Relaxed crystal structures

Mg2AlTaO6 (R3), relaxed in r2SCAN:
{"group": "R3", "cell": {"a": 5.046, "c": 13.876}, "sites": [["Ta", "3a", 0, 0, 0.147], ["Al", "3a", 0, 0, 0.8495], ["Mg", "3a", 0, 0, 0.3531], ["Mg", "3a", 0, 0, 0.64], ["O", "9b", 0.321, 0.0285, 0.2443], ["O", "9b", 0.6958, 0.989, 0.7532]]}

CrTiTaO6 (Cm), relaxed in r2SCAN:
{"group": "Cm", "cell": {"a": 8.905, "b": 6.543, "c": 7.23, "beta": 113.38}, "sites": [["Ti", "2a", 0.004, 0, 0.992], ["Ta", "2a", 0.6578, 0, 0.6742], ["Cr", "2a", 0.326, 0, 0.3367], ["Ti", "2a", 0.0101, 0, 0.4943], ["Ta", "2a", 0.6568, 0, 0.1776], ["Cr", "2a", 0.3242, 0, 0.8391], ["O", "4b", 0.8277, 0.1953, 0.8397], ["O", "4b", 0.4953, 0.1982, 0.506], ["O", "4b", 0.158, 0.1955, 0.1677], ["O", "2a", 0.7612, 0, 0.4702], ["O", "2a", 0.4292, 0, 0.1395], ["O", "2a", 0.0926, 0, 0.7982], ["O", "2a", 0.8923, 0, 0.2098], ["O", "2a", 0.5585, 0, 0.8751], ["O", "2a", 0.2257, 0, 0.5386]]}

AlTiTaO6 (P2), relaxed in r2SCAN:
{"group": "P2", "cell": {"a": 4.466, "b": 8.423, "c": 4.847, "beta": 89.82}, "sites": [["Ta", "1a", 0, 0.972, 0], ["Al", "1b", 0, 0.1672, 0.5], ["Ti", "1c", 0.5, 0.3067, 0], ["Ta", "1b", 0, 0.5072, 0.5], ["Al", "1c", 0.5, 0.6472, 0], ["Ti", "1d", 0.5, 0.8413, 0.5], ["O", "2e", 0.2306, -0.0041, 0.658], ["O", "2e", 0.2374, 0.151, 0.1713], ["O", "2e", 0.2242, 0.3249, 0.6714], ["O", "2e", 0.2765, 0.4899, 0.171], ["O", "2e", 0.2638, 0.6652, 0.6743], ["O", "2e", 0.274, 0.8175, 0.1637]]}
